Relaxed structures from a DFT study of these cases:
- the reaction MoF6 → MoF5* + F* on bare Ru(0001)
- MoF6 adsorbed on bare Ru(0001)

They can include metastable forms and reference structures, such as a clean host or a free molecule. Learned potentials proposed many of the starting structures, and made any amorphous part.

A slab (F6MoRu64), relaxed in r2SCAN+rVV10 with the first 32 atoms held:
71
Lattice="10.788 0 0 -5.394 9.3427 0 0 0 25" pbc="T T F"
Ru 0 1.557 6
Ru 2.697 1.557 6
Ru 5.394 1.557 6
Ru 8.091 1.557 6
Ru -1.348 3.893 6
Ru 1.348 3.893 6
Ru 4.045 3.893 6
Ru 6.743 3.893 6
Ru -2.697 6.228 6
Ru 0 6.228 6
Ru 2.697 6.228 6
Ru 5.394 6.228 6
Ru -4.045 8.564 6
Ru -1.348 8.564 6
Ru 1.348 8.564 6
Ru 4.045 8.564 6
Ru 1.348 0.779 8.126
Ru 4.045 0.779 8.126
Ru 6.743 0.779 8.126
Ru 9.44 0.779 8.126
Ru 0 3.114 8.126
Ru 2.697 3.114 8.126
Ru 5.394 3.114 8.126
Ru 8.091 3.114 8.126
Ru -1.348 5.45 8.126
Ru 1.348 5.45 8.126
Ru 4.045 5.45 8.126
Ru 6.743 5.45 8.126
Ru -2.697 7.786 8.126
Ru 0 7.786 8.126
Ru 2.697 7.786 8.126
Ru 5.394 7.786 8.126
Ru -0.002 6.229 10.248
Ru -1.351 8.566 10.248
Ru 1.347 8.566 10.248
Ru -0.003 1.558 10.275
Ru 2.695 1.558 10.255
Ru 5.392 1.555 10.26
Ru 8.088 1.559 10.255
Ru -1.351 3.895 10.256
Ru 1.346 3.895 10.254
Ru 4.041 3.893 10.257
Ru 6.743 3.893 10.257
Ru -2.696 6.232 10.26
Ru 2.691 6.232 10.26
Ru 5.391 6.232 10.257
Ru -4.047 8.566 10.256
Ru 4.043 8.565 10.255
Ru 1.366 0.769 12.323
Ru 4.065 0.781 12.296
Ru 6.717 0.782 12.296
Ru 9.415 0.768 12.321
Ru -0.003 3.141 12.322
Ru 2.727 3.135 12.292
Ru 5.391 3.114 12.302
Ru 8.055 3.135 12.292
Ru -1.363 5.471 12.297
Ru 1.357 5.47 12.296
Ru 4.04 5.454 12.302
Ru 6.741 5.454 12.302
Ru 5.391 7.75 12.292
Ru -2.689 7.768 12.296
Ru -0.003 7.788 12.307
Ru 2.684 7.768 12.296
F 1.297 0.813 14.492
F 9.481 0.806 14.488
F 0.003 3.053 14.491
Mo -0.007 1.555 15.745
F 1.341 2.333 16.726
F 9.42 2.349 16.69
F 5.393 9.319 16.684

A slab (F6MoRu64), relaxed in r2SCAN+rVV10 with the first 32 atoms held:
71
Lattice="10.788 0 0 -5.394 9.3427 0 0 0 25" pbc="T T F"
Ru 0 1.557 6
Ru 2.697 1.557 6
Ru 5.394 1.557 6
Ru 8.091 1.557 6
Ru -1.348 3.893 6
Ru 1.348 3.893 6
Ru 4.045 3.893 6
Ru 6.743 3.893 6
Ru -2.697 6.228 6
Ru 0 6.228 6
Ru 2.697 6.228 6
Ru 5.394 6.228 6
Ru -4.045 8.564 6
Ru -1.348 8.564 6
Ru 1.348 8.564 6
Ru 4.045 8.564 6
Ru 1.348 0.779 8.126
Ru 4.045 0.779 8.126
Ru 6.743 0.779 8.126
Ru 9.44 0.779 8.126
Ru 0 3.114 8.126
Ru 2.697 3.114 8.126
Ru 5.394 3.114 8.126
Ru 8.091 3.114 8.126
Ru -1.348 5.45 8.126
Ru 1.348 5.45 8.126
Ru 4.045 5.45 8.126
Ru 6.743 5.45 8.126
Ru -2.697 7.786 8.126
Ru 0 7.786 8.126
Ru 2.697 7.786 8.126
Ru 5.394 7.786 8.126
Ru 2.681 1.579 10.232
Ru 5.389 6.227 10.247
Ru -1.341 8.544 10.233
Ru -4.05 8.565 10.243
Ru 4.038 8.565 10.247
Ru -0.009 1.555 10.261
Ru 5.383 1.555 10.263
Ru 8.078 1.562 10.253
Ru -1.343 3.899 10.268
Ru 1.347 3.902 10.27
Ru 4.043 3.885 10.281
Ru 6.738 3.884 10.253
Ru -2.706 6.228 10.261
Ru 0.004 6.229 10.271
Ru 2.692 6.228 10.263
Ru 1.338 8.571 10.281
Ru 3.895 0.697 12.285
Ru 1.301 0.793 12.279
Ru 9.44 0.787 12.29
Ru -0.008 3.112 12.298
Ru 8.154 3.155 12.295
Ru -1.358 5.45 12.299
Ru 1.351 5.455 12.307
Ru 4.045 5.486 12.299
Ru 6.746 5.452 12.288
Ru -2.711 7.743 12.28
Ru 2.723 7.771 12.299
Ru 5.385 7.785 12.294
Ru 6.801 0.769 12.359
Ru 2.709 3.128 12.36
Ru 5.412 3.175 12.358
Ru 0.014 7.795 12.36
F 3.285 0.341 14.28
Mo 5.045 1.355 14.371
F 3.442 2.705 14.379
F 0.018 8.636 14.381
F 7.001 1.079 14.474
F 5.782 3.189 14.474
F 4.818 1.226 16.23

A slab (F6MoRu64), relaxed in r2SCAN+rVV10 with the first 32 atoms held:
71
Lattice="10.788 0 0 -5.394 9.3427 0 0 0 25" pbc="T T F"
Ru 0 1.557 6
Ru 2.697 1.557 6
Ru 5.394 1.557 6
Ru 8.091 1.557 6
Ru -1.348 3.893 6
Ru 1.348 3.893 6
Ru 4.045 3.893 6
Ru 6.743 3.893 6
Ru -2.697 6.228 6
Ru 0 6.228 6
Ru 2.697 6.228 6
Ru 5.394 6.228 6
Ru -4.045 8.564 6
Ru -1.348 8.564 6
Ru 1.348 8.564 6
Ru 4.045 8.564 6
Ru 1.348 0.779 8.126
Ru 4.045 0.779 8.126
Ru 6.743 0.779 8.126
Ru 9.44 0.779 8.126
Ru 0 3.114 8.126
Ru 2.697 3.114 8.126
Ru 5.394 3.114 8.126
Ru 8.091 3.114 8.126
Ru -1.348 5.45 8.126
Ru 1.348 5.45 8.126
Ru 4.045 5.45 8.126
Ru 6.743 5.45 8.126
Ru -2.697 7.786 8.126
Ru 0 7.786 8.126
Ru 2.697 7.786 8.126
Ru 5.394 7.786 8.126
Ru 2.686 1.552 10.25
Ru 4.044 3.893 10.194
Ru 2.683 6.231 10.235
Ru 5.403 6.231 10.234
Ru -0.002 1.562 10.253
Ru 5.399 1.551 10.25
Ru 8.088 1.562 10.253
Ru -1.35 3.894 10.257
Ru 1.345 3.909 10.28
Ru 6.742 3.909 10.279
Ru -2.7 6.223 10.274
Ru -0.002 6.223 10.274
Ru -4.038 8.571 10.253
Ru -1.351 8.559 10.278
Ru 1.336 8.572 10.252
Ru 4.043 8.566 10.264
Ru 1.324 0.779 12.283
Ru 4.042 0.787 12.308
Ru 6.762 0.779 12.283
Ru 9.435 0.824 12.293
Ru -0.025 3.103 12.305
Ru 2.715 3.082 12.285
Ru 5.369 3.082 12.286
Ru 8.11 3.103 12.303
Ru -1.352 5.451 12.305
Ru -2.678 7.787 12.301
Ru -0.024 7.787 12.3
Ru 2.663 7.84 12.313
Ru 5.421 7.84 12.312
Ru 1.347 5.438 12.363
Ru 4.043 5.429 12.353
Ru 6.736 5.438 12.362
F 4.052 2.306 13.926
F 2.05 5.368 14.414
F 6.037 5.37 14.413
Mo 4.043 6.039 14.495
F 2.848 7.623 14.464
F 5.236 7.624 14.466
F 4.044 4.661 15.709

A slab (F6MoRu64), relaxed in r2SCAN+rVV10 with the first 32 atoms held:
71
Lattice="10.788 0 0 -5.394 9.3427 0 0 0 25" pbc="T T F"
Ru 0 1.557 6
Ru 2.697 1.557 6
Ru 5.394 1.557 6
Ru 8.091 1.557 6
Ru -1.348 3.893 6
Ru 1.348 3.893 6
Ru 4.045 3.893 6
Ru 6.743 3.893 6
Ru -2.697 6.228 6
Ru 0 6.228 6
Ru 2.697 6.228 6
Ru 5.394 6.228 6
Ru -4.045 8.564 6
Ru -1.348 8.564 6
Ru 1.348 8.564 6
Ru 4.045 8.564 6
Ru 1.348 0.779 8.126
Ru 4.045 0.779 8.126
Ru 6.743 0.779 8.126
Ru 9.44 0.779 8.126
Ru 0 3.114 8.126
Ru 2.697 3.114 8.126
Ru 5.394 3.114 8.126
Ru 8.091 3.114 8.126
Ru -1.348 5.45 8.126
Ru 1.348 5.45 8.126
Ru 4.045 5.45 8.126
Ru 6.743 5.45 8.126
Ru -2.697 7.786 8.126
Ru 0 7.786 8.126
Ru 2.697 7.786 8.126
Ru 5.394 7.786 8.126
Ru 2.695 1.558 10.248
Ru 5.393 1.559 10.248
Ru -1.35 8.565 10.248
Ru -0.001 1.559 10.256
Ru 8.088 1.559 10.255
Ru -1.351 3.893 10.274
Ru 1.346 3.893 10.254
Ru 4.043 3.891 10.26
Ru 6.74 3.894 10.254
Ru -2.699 6.23 10.255
Ru -0.002 6.231 10.255
Ru 2.692 6.229 10.257
Ru 5.394 6.228 10.257
Ru -4.045 8.567 10.26
Ru 1.343 8.568 10.26
Ru 4.043 8.568 10.257
Ru 9.437 0.743 12.292
Ru 1.356 0.76 12.297
Ru 4.043 0.781 12.307
Ru 6.73 0.761 12.297
Ru 0.017 3.105 12.322
Ru 2.717 3.117 12.296
Ru 5.368 3.117 12.296
Ru 8.066 3.103 12.322
Ru 4.042 5.449 12.302
Ru -1.352 5.477 12.322
Ru 1.378 5.471 12.292
Ru 6.707 5.471 12.292
Ru -2.711 7.807 12.296
Ru 0.008 7.806 12.297
Ru 2.692 7.789 12.302
Ru 5.392 7.789 12.302
F -0.038 3.148 14.489
F 8.132 3.153 14.49
F -1.352 5.378 14.491
Mo -1.346 3.882 15.746
F 9.436 2.288 16.653
F -2.68 4.671 16.738
F -0.001 4.681 16.713

A slab (F6MoRu64), relaxed in r2SCAN+rVV10 with the first 32 atoms held:
71
Lattice="10.788 0 0 -5.394 9.3427 0 0 0 25" pbc="T T F"
Ru 0 1.557 6
Ru 2.697 1.557 6
Ru 5.394 1.557 6
Ru 8.091 1.557 6
Ru -1.348 3.893 6
Ru 1.348 3.893 6
Ru 4.045 3.893 6
Ru 6.743 3.893 6
Ru -2.697 6.228 6
Ru 0 6.228 6
Ru 2.697 6.228 6
Ru 5.394 6.228 6
Ru -4.045 8.564 6
Ru -1.348 8.564 6
Ru 1.348 8.564 6
Ru 4.045 8.564 6
Ru 1.348 0.779 8.126
Ru 4.045 0.779 8.126
Ru 6.743 0.779 8.126
Ru 9.44 0.779 8.126
Ru 0 3.114 8.126
Ru 2.697 3.114 8.126
Ru 5.394 3.114 8.126
Ru 8.091 3.114 8.126
Ru -1.348 5.45 8.126
Ru 1.348 5.45 8.126
Ru 4.045 5.45 8.126
Ru 6.743 5.45 8.126
Ru -2.697 7.786 8.126
Ru 0 7.786 8.126
Ru 2.697 7.786 8.126
Ru 5.394 7.786 8.126
Ru 2.686 1.574 10.226
Ru 5.398 1.563 10.237
Ru -1.342 8.55 10.226
Ru -4.042 8.568 10.227
Ru 0.001 1.562 10.257
Ru 8.096 1.563 10.252
Ru -1.35 3.895 10.268
Ru 1.348 3.905 10.268
Ru 4.038 3.889 10.275
Ru 6.748 3.899 10.252
Ru -2.694 6.232 10.257
Ru 0.008 6.227 10.269
Ru 2.693 6.229 10.258
Ru 5.382 6.229 10.257
Ru 1.34 8.564 10.275
Ru 4.037 8.559 10.258
Ru 1.337 0.746 12.293
Ru 4.007 0.761 12.337
Ru 6.801 0.778 12.318
Ru 9.422 0.802 12.281
Ru -0.021 3.128 12.297
Ru 8.134 3.143 12.295
Ru 5.421 3.172 12.319
Ru -1.35 5.431 12.297
Ru 6.75 5.43 12.28
Ru 1.355 5.457 12.307
Ru 4.034 5.476 12.3
Ru -2.733 7.797 12.294
Ru 2.711 7.768 12.3
Ru 5.389 7.786 12.319
Ru 2.688 3.11 12.354
Ru -0.013 7.787 12.354
F -4.091 8.549 13.929
F 3.001 2.488 14.408
F -0.393 8.369 14.41
F 6.551 0.854 14.468
Mo 4.577 1.09 14.477
F 5.358 2.917 14.469
F 3.38 0.4 15.688

A slab (F6MoRu64), relaxed in r2SCAN+rVV10 with the first 32 atoms held:
71
Lattice="10.788 0 0 -5.394 9.3427 0 0 0 25" pbc="T T F"
Ru 0 1.557 6
Ru 2.697 1.557 6
Ru 5.394 1.557 6
Ru 8.091 1.557 6
Ru -1.348 3.893 6
Ru 1.348 3.893 6
Ru 4.045 3.893 6
Ru 6.743 3.893 6
Ru -2.697 6.228 6
Ru 0 6.228 6
Ru 2.697 6.228 6
Ru 5.394 6.228 6
Ru -4.045 8.564 6
Ru -1.348 8.564 6
Ru 1.348 8.564 6
Ru 4.045 8.564 6
Ru 1.348 0.779 8.126
Ru 4.045 0.779 8.126
Ru 6.743 0.779 8.126
Ru 9.44 0.779 8.126
Ru 0 3.114 8.126
Ru 2.697 3.114 8.126
Ru 5.394 3.114 8.126
Ru 8.091 3.114 8.126
Ru -1.348 5.45 8.126
Ru 1.348 5.45 8.126
Ru 4.045 5.45 8.126
Ru 6.743 5.45 8.126
Ru -2.697 7.786 8.126
Ru 0 7.786 8.126
Ru 2.697 7.786 8.126
Ru 5.394 7.786 8.126
Ru 2.691 1.57 10.214
Ru 5.398 1.56 10.235
Ru 6.746 3.898 10.241
Ru -2.702 6.238 10.247
Ru -1.344 8.556 10.215
Ru -0.003 1.555 10.259
Ru 8.098 1.558 10.269
Ru -1.342 3.89 10.257
Ru 1.349 3.905 10.27
Ru 4.036 3.89 10.271
Ru 0.008 6.231 10.289
Ru 2.695 6.227 10.265
Ru 5.387 6.23 10.268
Ru -4.038 8.568 10.259
Ru 1.338 8.564 10.274
Ru 4.043 8.567 10.257
Ru 1.33 0.767 12.293
Ru 3.991 0.753 12.348
Ru 6.793 0.771 12.318
Ru 9.454 0.772 12.294
Ru 0.014 3.098 12.292
Ru 5.405 3.156 12.304
Ru 8.125 3.151 12.295
Ru -1.368 5.433 12.298
Ru 1.368 5.457 12.307
Ru 4.031 5.483 12.304
Ru 6.758 5.45 12.291
Ru -2.721 7.809 12.288
Ru 2.718 7.771 12.302
Ru 5.377 7.792 12.304
Ru 2.681 3.102 12.356
Ru -0.012 7.798 12.352
F 8.085 4.636 13.935
F 2.992 2.487 14.424
F 5.35 2.911 14.437
F -0.423 8.355 14.412
F 6.521 0.84 14.468
Mo 4.549 1.082 14.482
F 3.343 0.384 15.686
